Relaxed surfaces of ZnNb4S8 (P63/mmc)

Miller indices refer to the conventional cell with roughly a = 6.7 Å, c = 12.3 Å. A slab's termination, or an adsorbate's site, needn't be the most stable one. Unless it was free, the lattice is the bulk crystal's, which may come from another functional.

A (0001) slab (8 Nb, 16 S and 2 Zn atoms), relaxed in RPBE with the first 14 atoms held:
26
Lattice="6.785 0 0 -3.3925 5.876 0 0 0 25.9747" pbc="T T F"
Zn 0 0 6.507
S 0 1.994 7.768
S 3.392 1.959 7.751
S -1.665 4.879 7.768
S 1.665 4.879 7.768
Nb 0 0 9.344
Nb 3.392 0.065 9.344
Nb 1.753 2.905 9.344
Nb 5.032 2.905 9.344
S 0 1.975 10.896
S 3.392 1.959 10.927
S -1.682 4.889 10.896
S 1.682 4.889 10.896
Zn 0 0 12.548
S 1.688 0.974 14.235
S 5.097 0.974 14.235
S 0 3.917 14.202
S 3.392 3.927 14.235
Nb -1.647 2.966 15.787
Nb 1.647 2.966 15.787
Nb 0 5.819 15.787
Nb 0 0 15.85
S 1.713 0.989 17.329
S 5.072 0.989 17.329
S 3.392 3.898 17.329
S 0 3.917 17.378

A (0001) slab (8 Nb, 16 S and 2 Zn atoms), relaxed in RPBE with the first 17 atoms held:
26
Lattice="6.785 0 0 -3.3925 5.876 0 0 0 25.9747" pbc="T T F"
S 0 3.917 6.121
S 1.708 0.986 6.181
S 5.077 0.986 6.181
S 3.392 3.904 6.181
Nb 0 0 7.678
Nb -1.645 2.968 7.716
Nb 1.645 2.968 7.716
Nb 0 5.816 7.716
S 1.71 0.987 9.275
S 5.075 0.987 9.275
S 0 3.917 9.306
S 3.392 3.901 9.275
Zn 0 0 10.927
S 3.392 1.959 12.548
S 0 1.975 12.579
S -1.682 4.889 12.579
S 1.682 4.889 12.579
Nb 0 0 14.096
Nb 3.392 0.066 14.143
Nb 1.754 2.905 14.143
Nb 5.031 2.905 14.143
S 0 1.987 15.703
S 3.392 1.959 15.736
S -1.672 4.883 15.703
S 1.672 4.883 15.703
Zn 0 0 16.957

A (0001) slab with H added as an adsorbate (1 H, 8 Nb, 16 S and 2 Zn atoms), relaxed in RPBE with the first 17 atoms held:
27
Lattice="6.785 0 0 -3.3925 5.876 0 0 0 25.9747" pbc="T T F"
S 0 3.917 6.121
S 1.708 0.986 6.181
S 5.077 0.986 6.181
S 3.392 3.904 6.181
Nb 0 0 7.678
Nb -1.645 2.968 7.716
Nb 1.645 2.968 7.716
Nb 0 5.816 7.716
S 1.71 0.987 9.275
S 5.075 0.987 9.275
S 0 3.917 9.306
S 3.392 3.901 9.275
Zn 0 0 10.927
S 3.392 1.959 12.548
S 0 1.975 12.579
S -1.682 4.889 12.579
S 1.682 4.889 12.579
Nb 0 0 14.143
Nb 3.392 0.065 14.129
Nb 1.752 2.906 14.129
Nb 5.033 2.906 14.129
S 0 1.987 15.688
S 3.392 1.959 15.722
S -1.671 4.882 15.687
S 1.672 4.883 15.688
Zn -0.001 0 17.191
H 6.776 0.005 18.721

A (0001) slab with H added as an adsorbate (1 H, 8 Nb, 16 S and 2 Zn atoms), relaxed in RPBE with the first 14 atoms held:
27
Lattice="6.785 0 0 -3.3925 5.876 0 0 0 25.9747" pbc="T T F"
Zn 0 0 6.507
S 0 1.994 7.768
S 3.392 1.959 7.751
S -1.665 4.879 7.768
S 1.665 4.879 7.768
Nb 0 0 9.344
Nb 3.392 0.065 9.344
Nb 1.753 2.905 9.344
Nb 5.032 2.905 9.344
S 0 1.975 10.896
S 3.392 1.959 10.927
S -1.682 4.889 10.896
S 1.682 4.889 10.896
Zn 0 0 12.548
S 5.039 0.964 14.192
S -0.053 3.887 14.194
S 3.354 3.882 14.192
S 1.646 0.951 14.314
Nb 5.068 2.926 15.769
Nb 1.625 3.026 15.776
Nb 0.04 5.771 15.776
Nb 3.252 5.795 15.811
S 1.657 0.956 17.228
S 5.035 0.968 17.355
S -0.054 3.886 17.38
S 3.356 3.877 17.355
H 1.671 0.964 18.588
